Relaxed surfaces of In4Se5 (Pbcm)

Miller indices refer to the conventional cell with roughly a = 4.1 Å, b = 12.6 Å, c = 20.5 Å. A slab's termination, or an adsorbate's site, needn't be the most stable one. Unless it was free, the lattice is the bulk crystal's, which may come from another functional.

A (122) slab (64 In and 80 Se atoms), relaxed in r2SCAN+rVV10 with the first 86 atoms held:
144
Lattice="15.0037 0 0 4.3749 21.6232 0 0 0 31.1223" pbc="T T F"
Se 13.601 4.662 11.868
Se 5.574 20.056 11.929
In 15.629 8.916 12.125
Se 11.338 9.153 12.203
In 12.073 15.147 12.214
In 2.601 4.291 12.347
In 3.653 10.881 12.305
Se 16.448 15.341 12.27
In 9.185 0.025 12.437
Se 9.919 6.018 12.449
Se 9.185 21.454 12.381
In 5.629 6.255 12.526
Se 5.055 16.739 12.722
Se 7.656 10.509 12.783
Se 7.676 1.928 13.084
In 9.032 16.821 13.266
In 7.816 19.343 13.282
Se 12.107 19.58 13.362
Se 14.801 1.743 13.641
Se 2.867 8.677 13.636
In 3.653 14.695 13.572
In 9.185 3.84 13.705
Se 15.789 21.013 13.709
Se 4.81 4.028 13.776
In 12.226 5.811 13.864
In 6.844 8.286 14.023
Se 14.261 10.068 14.11
In 9.885 10.257 14.182
Se 4.269 12.354 14.246
Se 7.656 14.707 14.178
Se 1.199 5.419 14.251
In 4.789 21.024 14.315
Se 11.338 16.14 14.524
In 15.629 16.376 14.604
In 14.413 18.899 14.621
Se 11.394 12.169 14.803
Se 11.414 3.587 15.104
Se 18.39 18.981 15.164
In 13.442 7.841 15.361
Se 9.151 8.078 15.438
In 9.885 14.071 15.449
In 16.469 9.805 15.54
Se 14.261 14.265 15.505
In 15.418 3.216 15.582
Se 6.997 20.379 15.617
Se 7.732 4.943 15.684
In 11.372 20.573 15.673
In 3.441 5.18 15.762
Se 5.469 9.434 16.018
Se 17.871 15.664 15.958
Se 5.488 0.853 16.32
In 6.844 15.746 16.502
In 5.629 18.268 16.518
Se 9.919 18.504 16.598
In 16.469 13.62 16.808
Se 12.614 0.668 16.877
In 6.997 2.764 16.94
Se 15.684 7.602 16.872
Se 13.601 19.938 16.945
Se 2.622 2.953 17.012
In 10.038 4.735 17.1
In 4.657 7.211 17.258
Se 12.073 8.993 17.346
In 7.698 9.182 17.417
Se 5.469 13.631 17.413
Se 14.015 4.344 17.486
Se 17.085 11.278 17.481
In 17.605 19.949 17.55
Se 9.151 15.065 17.76
In 13.442 15.301 17.84
In 12.226 17.823 17.856
Se 9.207 11.093 18.038
Se 9.226 2.512 18.34
Se 16.203 17.906 18.4
In 11.254 6.766 18.596
Se 6.963 7.003 18.674
In 7.698 12.996 18.685
Se 12.073 13.19 18.741
In 13.23 2.141 18.818
In 14.281 8.73 18.776
Se 5.544 3.868 18.92
Se 4.81 19.304 18.853
In 9.185 19.498 18.908
In 1.254 4.105 18.997
Se 15.684 14.588 19.194
Se 3.281 8.359 19.254
Se 4.164 4.04 7.157
Se 5.646 8.01 8.002
Se 7.861 21.21 8.618
In 4.533 2.057 8.664
In 4.852 5.73 8.906
Se 12.241 7.038 9.007
Se 6.874 1.313 9.332
Se 9.976 3.243 9.323
In 7.55 7.666 9.58
In 11.425 1.291 9.703
Se 9.857 11.938 9.879
In 10.168 20.701 9.959
Se 14.332 20.75 10.083
Se 13.657 0.378 10.266
Se 2.21 2.75 10.346
In 11.38 5.064 10.403
Se 7.026 5.239 10.476
Se 16.846 10.722 10.592
In 11.393 18.231 10.618
In 9.151 9.616 10.686
In 13.948 7.118 10.861
Se 9.888 15.985 10.915
In 2.633 0.334 11.01
Se 3.375 6.47 11.01
Se 13.586 17.102 11.184
In 16.64 20.068 11.341
In 11.721 11.682 11.548
Se 13.662 13.206 11.713
In 17.807 17.618 11.965
In 3.451 17.026 19.157
Se 7.596 21.438 19.409
In 5.161 1.339 19.574
In 4.617 14.576 19.781
Se 7.672 17.543 19.938
Se 13.508 6.551 20.113
In 14.25 12.688 20.113
Se 11.369 18.66 20.207
In 2.935 5.903 20.261
In 7.732 3.405 20.436
Se 15.04 2.299 20.531
In 9.865 16.413 20.504
Se 9.856 7.782 20.646
In 5.503 7.957 20.72
Se 14.673 10.271 20.776
Se 3.225 12.643 20.856
Se 6.925 13.895 21.039
Se 7.026 1.083 21.243
In 11.09 13.944 21.164
In 5.458 11.73 21.42
In 9.333 5.356 21.543
Se 6.907 9.778 21.799
Se 10.008 11.708 21.79
Se 4.642 5.983 22.115
In 12.031 7.291 22.216
In 12.35 10.964 22.458
Se 13.397 13.434 22.504
Se 11.236 5.011 23.12
Se 12.719 8.981 23.965

A (122) slab (64 In and 80 Se atoms), relaxed in r2SCAN+rVV10 with the first 82 atoms held:
144
Lattice="15.0037 0 0 4.3749 21.6232 0 0 0 30.2945" pbc="T T F"
Se 12.614 0.668 11.609
In 6.997 2.764 11.673
Se 2.622 2.953 11.745
Se 13.601 19.938 11.677
In 10.038 4.735 11.832
In 4.657 7.211 11.991
Se 12.073 8.993 12.079
Se 5.469 13.631 12.146
Se 14.015 4.344 12.219
In 7.698 9.182 12.15
Se 17.085 11.278 12.214
In 17.605 19.949 12.283
Se 9.151 15.065 12.493
In 13.442 15.301 12.573
In 12.226 17.823 12.589
Se 9.207 11.093 12.771
Se 9.226 2.512 13.072
Se 16.203 17.906 13.133
In 11.254 6.766 13.329
Se 6.963 7.003 13.406
In 7.698 12.996 13.418
In 14.281 8.73 13.508
Se 12.073 13.19 13.474
In 13.23 2.141 13.551
Se 4.81 19.304 13.585
In 9.185 19.498 13.641
Se 5.544 3.868 13.652
In 1.254 4.105 13.73
Se 15.684 14.588 13.926
Se 3.281 8.359 13.987
Se 7.676 21.401 14.288
In 4.657 14.67 14.47
In 18.445 17.193 14.486
Se 7.732 17.429 14.566
Se 13.496 6.527 14.84
In 14.281 12.545 14.776
Se 14.801 21.216 14.845
In 4.81 1.689 14.909
Se 11.414 18.863 14.913
Se 0.435 1.878 14.98
In 7.851 3.66 15.068
In 2.469 6.135 15.227
Se 9.886 7.918 15.314
In 5.51 8.106 15.386
Se 14.898 10.203 15.449
Se 3.281 12.556 15.382
Se 11.828 3.269 15.454
In 15.418 18.874 15.518
Se 6.963 13.99 15.728
In 11.254 14.226 15.808
In 10.038 16.748 15.825
Se 7.019 10.018 16.006
Se 7.039 1.437 16.308
Se 14.015 16.83 16.368
In 9.067 5.691 16.565
Se 4.776 5.928 16.642
In 12.094 7.655 16.744
In 5.51 11.921 16.653
Se 9.886 12.115 16.709
In 11.043 1.065 16.786
Se 17.626 18.229 16.821
Se 3.357 2.793 16.888
In 6.997 18.422 16.877
In 14.07 3.03 16.965
Se 16.098 7.284 17.222
Se 13.496 13.513 17.162
Se 5.488 20.325 17.524
In 17.473 13.595 17.706
In 16.257 16.118 17.722
Se 5.544 16.354 17.802
In 12.094 11.47 18.012
In 2.623 0.614 18.144
Se 11.309 5.451 18.076
Se 9.226 17.787 18.149
Se 12.614 20.14 18.081
Se 13.251 0.803 18.216
In 5.663 2.585 18.304
In 15.286 5.06 18.462
Se 7.698 6.842 18.55
In 3.323 7.031 18.621
Se 16.098 11.481 18.617
Se 12.71 9.128 18.685
Se 7.9 2.26 7.054
Se 10.139 6.103 7.125
In 9.189 0.256 7.692
Se 12.204 19.656 8.049
In 9.175 4.056 8.345
Se 15.838 21.077 8.289
Se 14.672 1.791 8.359
Se 14.378 9.799 8.597
Se 1.4 5.408 8.815
In 11.945 5.901 8.848
In 14.55 19.079 9.325
In 4.566 21.39 9.705
Se 11.354 3.533 9.836
Se 18.391 19.044 9.876
In 15.82 16.67 9.993
In 13.511 7.815 10.065
In 15.462 3.398 10.158
Se 14.322 14.438 10.238
Se 7.733 4.969 10.395
In 15.982 9.995 10.443
In 11.354 20.508 10.413
Se 6.856 20.612 10.438
Se 18.026 15.506 10.503
Se 5.577 0.97 10.645
Se 5.695 9.181 10.611
In 3.06 5.369 10.716
In 5.695 18.433 11.188
Se 9.929 18.486 11.309
In 16.537 13.695 11.543
Se 15.706 7.606 11.616
In 6.88 15.951 11.807
In 7.815 15.468 18.488
Se 9.618 2.19 18.678
In 13.162 17.723 18.752
Se 4.766 12.932 18.985
In 9 12.985 19.107
In 7.26 4.426 19.579
Se 4.743 8.825 19.65
Se 4.626 0.615 19.683
Se 11.673 15.912 19.792
Se 2.587 4.827 19.899
Se 7.84 10.807 19.857
In 3.342 10.91 19.881
In 13.717 21.424 19.851
In 9.862 6.397 20.136
Se 15.377 16.981 20.056
In 11.813 1.981 20.229
In 13.879 14.749 20.301
Se 11.308 12.375 20.418
Se 13.97 6.263 20.459
In 10.129 10.028 20.59
In 15.149 12.34 20.97
In 13.38 3.895 21.447
Se 8.92 4.388 21.48
Se 15.321 21.619 21.698
In 16.149 5.739 21.95
Se 10.652 8.005 21.936
Se 13.861 10.342 22.005
Se 2.492 11.762 22.245
In 16.135 9.539 22.602
Se 15.186 3.692 23.169
Se 2.42 7.535 23.24

A (102) slab (48 In and 60 Se atoms), relaxed in r2SCAN+rVV10 with the first 48 atoms held:
108
Lattice="12.6282 0 0 0 22.0613 0 0 0 25.7219" pbc="T T F"
Se 0.267 8.245 10.674
Se 6.047 19.275 10.674
In 6.444 3.234 10.924
Se 3.549 9.721 10.938
In 12.499 14.265 10.924
Se 2.765 20.751 10.938
Se 9.08 3.414 11.016
In 6.185 9.901 11.03
Se 9.863 14.445 11.016
In 0.13 20.932 11.03
Se 12.361 4.89 11.28
In 2.435 5.144 11.316
Se 6.581 15.921 11.28
In 3.879 16.175 11.316
In 3.879 7.376 12.197
In 2.435 18.406 12.197
Se 6.581 7.586 12.344
Se 12.361 18.616 12.344
Se 11.495 0.436 12.537
In 0.13 2.609 12.506
Se 7.447 11.467 12.537
In 6.185 13.64 12.506
Se 2.765 2.804 12.562
Se 3.549 13.835 12.562
Se 5.181 0.18 13.185
Se 9.863 8.844 13.16
In 12.499 9.038 13.216
Se 1.133 11.211 13.185
Se 9.08 19.874 13.16
In 6.444 20.069 13.216
Se 6.047 4.062 13.378
Se 0.267 15.093 13.378
In 8.749 4.272 13.525
In 10.193 15.303 13.525
In 10.193 6.503 14.406
Se 0.267 6.757 14.442
In 8.749 17.534 14.406
Se 6.047 17.788 14.442
In 6.444 1.746 14.692
Se 3.549 8.233 14.706
In 12.499 12.777 14.692
Se 2.765 19.264 14.706
Se 9.08 1.927 14.784
In 6.185 8.414 14.798
Se 9.863 12.957 14.784
In 0.13 19.444 14.798
Se 12.361 3.403 15.048
Se 6.581 14.433 15.048
Se 2.74 0.24 6.977
Se 3.574 11.271 6.977
Se 12.165 6.493 7.339
Se 6.777 17.524 7.339
In 0.402 0.601 7.702
In 5.912 11.631 7.702
In 1.911 7.022 8.08
In 4.403 18.053 8.08
Se 11.257 2.231 8.214
Se 7.686 13.262 8.214
In 3.793 9.075 8.363
In 2.521 20.105 8.363
Se 6.518 9.192 8.508
Se 12.425 20.223 8.508
In 12.622 4.34 8.67
Se 2.643 4.533 8.73
In 6.32 15.37 8.67
Se 3.671 15.563 8.73
Se 6.082 5.403 9.443
Se 0.232 16.434 9.443
Se 5.092 1.591 9.505
Se 9.894 10.436 9.514
Se 1.222 12.622 9.505
Se 9.048 21.467 9.514
In 12.324 10.755 10.052
In 6.618 21.785 10.052
In 8.423 5.933 10.201
In 10.519 16.963 10.201
In 10.173 8.085 10.545
In 8.77 19.116 10.545
In 2.456 3.562 15.177
In 3.858 14.593 15.177
In 4.205 5.715 15.521
In 2.109 16.746 15.521
In 0.304 0.893 15.67
In 6.01 11.924 15.67
Se 2.734 1.211 16.208
Se 7.536 10.056 16.217
Se 3.58 12.242 16.208
Se 11.406 21.087 16.217
Se 6.546 6.245 16.279
Se 12.396 17.275 16.279
Se 9.985 7.115 16.992
Se 8.958 18.145 16.992
In 0.006 7.308 17.052
In 6.308 18.339 17.052
Se 6.111 2.456 17.214
Se 0.204 13.486 17.214
In 8.835 2.573 17.359
In 10.107 13.604 17.359
Se 1.372 9.417 17.508
Se 4.942 20.447 17.508
In 10.717 4.625 17.642
In 8.225 15.656 17.642
In 6.717 0.016 18.02
In 12.226 11.047 18.02
Se 0.463 5.155 18.383
Se 5.851 16.185 18.383
Se 9.054 0.377 18.745
Se 9.888 11.407 18.745

A (111) slab (48 In and 60 Se atoms), relaxed in r2SCAN+rVV10 with the first 49 atoms held:
108
Lattice="13.2621 0 0 1.2374 20.8792 0 0 0 28.0779" pbc="T T F"
In 11.27 1.841 11.438
In 7.349 7.845 11.648
In 4.539 1.783 11.742
In 5.011 16.245 12.103
Se 0.523 1.497 12.174
Se 9.815 3.742 12.204
In 11.27 5.791 12.181
In 2.201 10.183 12.197
In 11.542 16.188 12.407
Se 7.043 1.433 12.514
In 4.539 5.734 12.485
In 8.725 10.122 12.525
Se 5.961 14.053 12.884
Se 11.496 20.735 12.95
Se 0.523 5.844 12.991
Se 4.755 10.265 13.11
Se 4.795 20.694 13.166
Se 7.043 5.78 13.331
Se 11.316 10.225 13.326
In 2.201 17.909 13.649
In 14.087 20.348 13.659
In 8.725 17.847 13.977
In 7.349 20.286 13.987
Se 10.259 7.091 14.31
Se 1.269 11.536 14.305
Se 3.557 7.051 14.526
Se 4.755 17.501 14.47
Se 7.789 11.472 14.645
Se 11.316 17.46 14.686
Se 2.352 3.263 14.752
In 12.85 7.194 15.111
Se 1.269 15.883 15.122
In 10.032 1.128 15.229
In 3.773 11.582 15.151
In 6.112 7.133 15.439
Se 11.76 13.574 15.432
In 3.302 1.071 15.533
In 10.305 11.525 15.455
Se 7.789 15.819 15.462
In 3.773 15.533 15.894
Se 12.548 0.784 15.965
Se 8.577 3.029 15.995
In 10.032 5.078 15.972
In 0.963 9.471 15.988
In 10.305 15.475 16.198
Se 5.806 0.721 16.305
In 3.302 5.021 16.276
In 7.487 9.409 16.316
Se 4.723 13.341 16.675
Se 4.733 4.9 7.157
In 5.632 2.96 8.52
Se 8.104 2.532 8.748
In 5.878 6.295 8.911
Se 11.423 0.791 9.086
Se 4.77 0.608 9.318
Se 8.256 6.643 9.517
In 7.425 0.421 10.029
In 1.295 20.415 10.223
Se 11.571 7.586 10.341
Se 2.566 11.953 10.29
In 3.631 18.85 10.389
Se 6.012 17.994 10.472
In 10.415 19.18 10.643
Se 4.721 7.776 10.728
Se 3.736 3.985 10.824
Se 12.763 18.133 10.772
Se 8.95 12.201 10.952
Se 2.518 16.579 11.368
Se 9.17 16.872 11.532
In 13.665 8.122 11.637
In 4.555 12.474 11.635
Se 12.965 14.215 11.679
In 11.158 12.536 12.05
Se 12.541 5.043 16.644
Se 10.328 20.009 16.782
Se 3.499 9.566 17.026
Se 10.084 9.482 17.118
Se 3.535 20.212 17.158
In 5.922 19.346 17.267
Se 5.628 5.36 17.356
In 14.184 17.044 17.533
In 12.961 19.577 17.544
In 7.433 17.034 17.84
Se 8.951 6.214 18.169
Se 13.259 10.372 18.314
Se 3.562 16.705 18.286
Se 2.048 5.984 18.353
Se 6.644 10.796 18.442
Se 10.06 16.639 18.545
Se 13.462 14.845 18.72
In 8.866 3.671 18.862
In 11.542 5.927 19.041
In 4.134 7.334 18.982
In 2.658 14.341 18.985
In 9.135 0.35 19.105
In 2.432 10.665 19.275
In 13.519 7.892 19.426
In 9.138 10.592 19.356
Se 6.568 15.153 19.425
In 8.945 14.448 19.519
Se 7.261 1.901 19.748
In 6.522 8.527 19.834
Se 10.588 12.638 19.836
Se 11.154 3.583 19.983
Se 12.564 20.478 19.963
Se 3.547 12.558 20.506
Se 2.358 8.59 20.868
Se 8.669 8.77 21.125

A (111) slab (80 In and 100 Se atoms), relaxed in r2SCAN+rVV10 with the first 52 atoms held:
180
Lattice="13.2621 0 0 1.2374 20.8792 0 0 0 35.6598" pbc="T T F"
In 10.032 1.128 15.229
In 6.112 7.133 15.439
Se 11.76 13.574 15.432
In 3.302 1.071 15.533
In 10.305 11.525 15.455
Se 7.789 15.819 15.462
In 3.773 15.533 15.894
Se 12.548 0.784 15.965
Se 8.577 3.029 15.995
In 10.032 5.078 15.972
In 0.963 9.471 15.988
In 10.305 15.475 16.198
Se 5.806 0.721 16.305
In 3.302 5.021 16.276
In 7.487 9.409 16.316
Se 4.723 13.341 16.675
Se 10.259 20.022 16.741
Se 12.548 5.131 16.782
Se 3.518 9.553 16.901
Se 3.557 19.982 16.957
Se 5.806 5.067 17.122
Se 10.079 9.512 17.117
In 14.225 17.196 17.44
In 12.85 19.635 17.45
In 7.487 17.135 17.768
In 6.112 19.574 17.778
Se 9.021 6.379 18.101
Se 13.294 10.823 18.096
Se 2.32 6.338 18.317
Se 3.518 16.788 18.261
Se 6.552 10.76 18.436
Se 1.115 2.55 18.543
Se 10.079 16.748 18.477
In 11.613 6.482 18.902
In 2.536 10.87 18.942
Se 13.294 15.17 18.913
In 8.795 0.415 19.02
In 4.875 6.42 19.23
In 9.068 10.812 19.246
Se 10.523 12.862 19.223
In 2.065 0.358 19.324
Se 6.552 15.106 19.253
In 2.536 14.82 19.685
Se 11.311 0.072 19.756
Se 7.34 2.316 19.786
In 8.795 4.366 19.763
In 12.988 8.758 19.779
In 9.068 14.763 19.989
Se 4.569 0.008 20.096
In 2.065 4.309 20.067
In 6.25 8.696 20.107
Se 3.486 12.628 20.466
Se 4.678 5.082 7.207
In 5.449 3.252 8.816
In 5.981 6.544 8.76
Se 11.481 1.02 8.949
Se 7.964 2.954 9.065
Se 4.758 0.754 9.328
Se 8.355 6.987 9.306
In 1.267 20.451 10.03
In 7.396 0.705 10.121
Se 11.564 7.711 10.294
In 3.651 18.987 10.269
Se 2.542 12.264 10.367
Se 6.074 18.255 10.433
Se 12.729 18.354 10.483
In 10.337 19.404 10.636
Se 4.818 7.938 10.658
Se 3.715 4.001 10.954
Se 9.227 12.637 11.179
In 11.315 1.936 11.335
Se 2.601 16.731 11.359
In 7.485 8.065 11.512
Se 9.294 17.029 11.478
In 13.593 8.356 11.662
In 4.568 12.718 11.701
Se 13.188 14.456 11.726
In 4.46 1.7 11.82
Se 0.504 1.267 12.092
In 11.28 5.937 12.12
In 2.175 10.381 12.127
In 5.131 16.487 12.053
In 11.79 16.516 12.194
Se 10.007 3.78 12.408
In 4.65 5.933 12.386
In 8.808 10.394 12.388
In 11.395 12.854 12.448
Se 6.33 14.279 12.404
Se 6.932 1.534 12.677
Se 11.495 20.773 12.929
Se 0.548 6.064 12.992
Se 4.739 10.445 13.062
Se 7.12 5.97 13.241
Se 4.742 20.606 13.196
Se 11.421 10.33 13.307
In 2.204 17.873 13.722
In 14.064 20.282 13.713
In 8.798 17.861 13.972
In 7.357 20.265 13.993
Se 10.257 7.137 14.338
Se 1.269 11.59 14.376
Se 3.584 7.059 14.503
Se 4.777 17.51 14.519
Se 2.382 3.265 14.706
Se 7.807 11.492 14.692
Se 11.369 17.452 14.67
Se 1.27 15.84 15.148
In 12.81 7.218 15.168
In 3.745 11.573 15.205
Se 11.329 4.366 20.495
Se 9.043 19.336 20.621
Se 2.274 8.85 20.732
Se 2.318 19.254 20.716
Se 4.554 4.354 20.928
Se 8.85 8.785 20.891
In 12.979 16.521 21.233
In 11.638 18.972 21.336
In 4.877 18.828 21.49
In 6.262 16.41 21.556
Se 7.781 5.735 21.819
Se 12.041 9.948 22.025
Se 2.345 16.144 22.034
Se 1.046 5.653 22.06
Se 5.328 10.062 22.212
Se 13.208 1.722 22.32
Se 8.868 16.034 22.266
Se 12.128 14.413 22.572
In 10.4 5.61 22.667
In 1.264 10.059 22.82
In 3.599 5.734 23.017
In 7.837 10.024 23.038
Se 5.363 14.331 22.996
In 8.826 20.404 23.022
Se 9.292 12.059 23.132
In 2.074 20.401 23.184
In 7.473 3.706 23.384
In 1.325 14.206 23.422
Se 6.059 1.556 23.529
In 0.823 3.578 23.749
In 11.775 7.823 23.654
In 7.878 14.052 23.722
Se 11.328 20.103 23.73
In 5.031 7.982 23.839
Se 4.587 19.92 23.883
Se 9.981 3.435 24.073
Se 2.129 11.931 24.31
Se 7.869 18.472 24.542
Se 7.601 7.971 24.663
Se 1.02 8.053 24.686
In 3.409 17.702 24.832
Se 14.315 18.665 24.784
Se 3.135 3.916 24.873
In 11.723 15.425 25.092
In 10.492 17.949 25.241
In 4.983 15.453 25.418
Se 6.47 4.711 25.68
Se 12.82 4.465 25.853
Se 10.744 8.751 25.943
Se 1.098 15.191 25.878
Se 4.185 9.321 25.987
Se 7.618 15.127 26.12
In 6.329 2.123 26.246
Se 11.089 13.184 26.202
In 13.572 12.708 26.414
In 9.051 4.294 26.51
In 1.626 5.826 26.552
In 6.67 9.078 26.925
In 8.009 19.748 26.876
In 11.003 6.261 27.007
In 13.144 9.093 26.966
Se 4.165 13.552 26.996
In 6.562 12.908 27.072
Se 4.818 0.375 27.351
Se 8.632 1.92 27.36
In 4.015 7.046 27.378
Se 8.163 11.073 27.465
Se 10.142 18.802 27.688
Se 1.041 10.989 28.124
Se 13.087 6.957 28.482
Se 6.17 7.24 28.663

A (113) slab (64 In and 80 Se atoms), relaxed in r2SCAN+rVV10 with the first 58 atoms held:
144
Lattice="13.2621 0 0 3.7121 23.5578 0 0 0 27.7965" pbc="T T F"
In 7.014 20.969 11.4
Se 6.064 23.296 11.366
In 3.438 15.855 11.676
Se 16.26 20.559 11.717
Se 12.733 18.756 11.923
Se 12.997 11.177 11.969
In 9.962 15.691 11.966
Se 9.518 20.389 12.018
Se 4.755 6.897 12.065
Se 6.032 18.648 12.115
Se 10.259 3.506 12.18
Se 11.316 6.789 12.257
Se 5.993 15.204 12.322
Se 3.557 3.398 12.371
Se 2.507 13.463 12.418
Se 12.553 15.096 12.513
In 15.325 18.161 12.47
Se 12.29 22.675 12.468
Se 9.027 13.293 12.719
In 8.587 17.997 12.761
In 12.85 3.345 12.972
In 5.011 12.883 13.036
In 10.032 1.065 13.105
Se 5.961 10.556 13.071
In 6.112 3.181 13.262
In 11.542 12.731 13.306
In 3.302 0.913 13.375
Se 1.269 7.715 13.605
Se 12.548 0.854 13.89
Se 7.789 7.546 13.907
Se 5.806 0.684 14.191
In 3.773 7.487 14.422
In 0.963 5.218 14.534
In 12.507 19.227 14.491
In 10.305 7.335 14.691
Se 4.827 21.401 14.726
In 7.487 5.054 14.825
In 5.777 19.075 14.76
In 2.201 13.96 15.036
Se 15.023 18.665 15.077
Se 11.76 9.282 15.329
In 8.725 13.796 15.326
Se 11.496 16.861 15.283
Se 3.518 5.002 15.425
Se 8.281 18.495 15.378
Se 9.021 1.611 15.54
Se 4.795 16.753 15.474
Se 10.079 4.894 15.617
Se 2.32 1.503 15.731
Se 4.755 13.31 15.682
Se 14.531 11.568 15.778
In 14.087 16.266 15.83
Se 11.052 20.78 15.828
Se 11.316 13.202 15.873
Se 7.789 11.398 16.079
In 7.349 16.103 16.12
Se 4.723 8.661 16.431
In 3.773 10.988 16.396
Se 1.796 6.48 7.028
Se 8.269 6.222 7.32
In 4.529 11.751 7.803
Se 3.385 1.788 8.024
In 3.665 7.683 8.19
Se 4.229 22.52 8.157
In 15.125 23.227 8.319
Se 14.222 13.248 8.387
Se 11.619 5.436 8.473
In 10.002 7.63 8.488
Se 5.835 9.045 8.476
Se 13.995 20.848 8.54
Se 9.776 1.489 8.588
Se 7.244 20.663 8.743
Se 4.874 5.363 8.796
Se 12.51 8.795 8.815
Se 7.326 17.01 8.772
Se 13.844 17.181 8.92
In 7.988 23.194 8.914
In 4.977 17.952 8.959
Se 10.49 22.729 8.989
Se 3.745 15.599 9.085
In 11.414 17.94 9.143
In 3.359 20.231 9.058
In 14.084 5.568 9.297
In 9.861 20.272 9.332
In 13.729 11.038 9.379
Se 6.638 12.368 9.403
Se 10.372 15.468 9.356
In 7.321 5.364 9.633
In 6.268 14.814 9.642
In 11.264 3.203 9.743
In 4.484 3.054 9.925
In 12.938 14.928 9.855
Se 2.547 9.423 10.148
Se 0.5 2.964 10.439
Se 9.019 9.268 10.369
Se 7.002 2.817 10.695
In 5.152 9.434 10.95
In 13.754 21.106 11.141
In 2.18 6.913 11.293
In 11.484 9.175 11.257
In 8.676 6.826 11.551
In 11.662 1.573 16.245
In 4.896 1.487 16.503
In 12.565 22.782 16.54
In 10.295 10.851 16.656
In 5.635 22.523 16.846
Se 13.335 5.583 17.102
Se 6.575 5.435 17.358
Se 15.031 22.69 17.428
Se 8.241 22.535 17.649
In 2.591 5.345 17.871
In 11.112 17.029 17.942
In 9.073 5.196 18.054
In 13.016 3.035 18.164
In 4.52 17.144 18.154
Se 13.677 16.49 18.44
Se 4.15 19.59 18.393
In 10.321 20.919 18.417
In 6.254 2.832 18.499
In 14.188 11.686 18.465
In 7.428 11.726 18.738
In 12.636 14.018 18.653
Se 7.042 16.358 18.712
Se 13.56 9.228 18.807
In 5.81 14.005 18.838
In 2.8 8.764 18.883
Se 10.205 14.776 18.876
Se 2.201 3.036 19.001
Se 3.461 14.947 19.025
Se 11.54 23.163 18.982
Se 3.544 11.294 19.053
Se 10.561 6.911 19.208
In 10.335 0.77 19.309
Se 8.718 2.964 19.324
Se 10.055 11.109 19.257
Se 4.952 22.913 19.32
Se 9.827 18.709 19.409
In 8.924 8.73 19.477
In 3.41 0.716 19.606
Se 6.558 9.438 19.64
Se 3.69 6.611 19.772
In 6.258 20.206 19.994
Se 12.069 2.178 20.476
Se 5.279 1.919 20.768

A (103) slab (64 In and 80 Se atoms), relaxed in r2SCAN+rVV10 with the first 52 atoms held:
144
Lattice="12.6282 0 0 0 23.8485 0 0 0 28.2142" pbc="T T F"
Se 3.549 11.625 11.592
Se 1.133 8.936 11.793
In 6.444 23.2 11.786
Se 9.08 23.364 11.905
In 2.435 16.197 11.954
Se 12.361 16.381 12.132
In 10.193 4.094 12.255
Se 0.267 4.339 12.33
Se 12.361 0.931 12.398
In 2.435 1.176 12.474
Se 0.267 12.738 12.597
Se 3.549 5.755 12.824
In 10.193 12.922 12.775
In 6.185 5.918 12.943
Se 11.495 20.183 12.936
Se 9.08 17.494 13.136
In 6.444 17.677 13.223
In 0.13 22.333 13.249
Se 2.765 22.517 13.335
In 12.499 10.244 13.528
Se 5.181 19.828 13.536
Se 9.863 10.407 13.648
In 3.879 3.24 13.696
Se 6.581 3.424 13.875
In 8.749 14.986 13.998
Se 6.581 11.823 14.141
Se 6.047 15.231 14.073
In 3.879 12.068 14.217
Se 6.047 23.63 14.339
In 8.749 23.814 14.518
Se 2.765 16.647 14.567
Se 7.447 7.227 14.679
In 0.13 16.811 14.686
Se 9.863 4.537 14.879
In 12.499 4.721 14.965
In 6.185 9.377 14.992
Se 3.549 9.56 15.078
Se 1.133 6.871 15.278
In 6.444 21.136 15.271
In 2.435 14.132 15.439
Se 9.08 21.299 15.39
Se 12.361 14.316 15.618
In 10.193 2.03 15.74
Se 0.267 2.275 15.816
Se 12.361 22.715 15.884
In 2.435 22.96 15.959
Se 0.267 10.674 16.082
Se 3.549 3.69 16.309
In 10.193 10.858 16.261
In 6.185 3.854 16.429
Se 11.495 18.119 16.421
Se 9.08 15.43 16.622
Se 5.847 4.206 7.026
Se 6.696 15.556 6.995
Se 6.142 10.9 7.227
Se 2.873 20.876 7.473
In 4.467 16.399 7.904
In 5.97 13.295 8.046
In 8.154 4.885 8.172
In 0.534 21.158 8.236
Se 3.412 14.008 8.275
Se 1.359 11.15 8.417
Se 8.87 2.205 8.466
In 2.635 18.476 8.492
In 6.28 2.297 8.579
Se 12.504 18.645 8.596
Se 12.229 3.165 8.742
Se 3.401 7.729 8.656
Se 0.221 15.105 8.845
Se 0.028 6.631 8.856
Se 9.988 9.441 8.859
Se 11.338 22.672 8.912
In 9.965 6.9 8.988
In 5.295 9.323 9.033
In 12.524 9.258 9.141
In 1.971 3.687 9.55
In 0.036 0.844 9.711
In 10.484 15.369 9.724
Se 2.676 1.045 9.826
In 0.036 12.739 9.894
Se 8.843 19.919 9.993
In 3.937 5.65 10.078
Se 9.971 12.795 10.113
Se 5.019 21.984 10.083
Se 6.545 5.508 10.409
In 8.736 17.394 10.423
Se 6.598 13.816 10.626
Se 5.997 17.343 10.552
In 6.389 19.953 10.592
In 3.91 14.122 10.857
Se 5.963 1.896 11.067
In 8.718 2.05 11.122
Se 6.795 9.049 11.082
Se 2.759 18.736 11.176
In 0.136 18.85 11.205
In 12.435 6.759 11.511
In 6.223 11.442 11.585
Se 9.817 6.649 11.691
Se 2.812 20.405 16.524
In 6.405 15.612 16.63
In 0.193 20.295 16.704
In 12.492 8.204 17.009
Se 9.869 8.318 17.038
In 3.91 1.155 17.093
Se 6.665 1.31 17.147
Se 5.833 18.005 17.132
In 8.719 12.932 17.357
In 6.239 7.101 17.622
Se 6.03 13.238 17.588
Se 6.631 9.711 17.662
In 3.892 9.66 17.791
Se 6.084 21.546 17.805
Se 7.609 5.07 18.131
Se 2.657 14.259 18.102
In 8.691 21.404 18.136
Se 3.785 7.135 18.221
In 12.592 14.315 18.32
Se 9.952 2.161 18.388
In 12.592 2.362 18.503
In 2.144 11.686 18.49
In 10.657 23.367 18.664
In 0.104 17.796 19.073
In 7.333 17.731 19.182
In 2.663 20.154 19.226
Se 1.29 4.383 19.303
Se 12.407 11.949 19.369
Se 2.64 17.614 19.356
Se 12.6 20.423 19.358
Se 0.399 0.04 19.472
In 6.348 0.909 19.635
Se 0.124 8.409 19.618
Se 9.227 19.325 19.558
Se 3.758 1 19.748
In 9.994 8.578 19.723
Se 11.269 15.904 19.798
Se 9.216 13.046 19.939
In 12.094 5.896 19.978
In 4.474 22.169 20.042
In 6.658 13.759 20.168
In 8.161 10.655 20.31
Se 9.756 6.178 20.741
Se 6.486 16.154 20.987
Se 5.932 11.498 21.219
Se 6.782 22.848 21.188
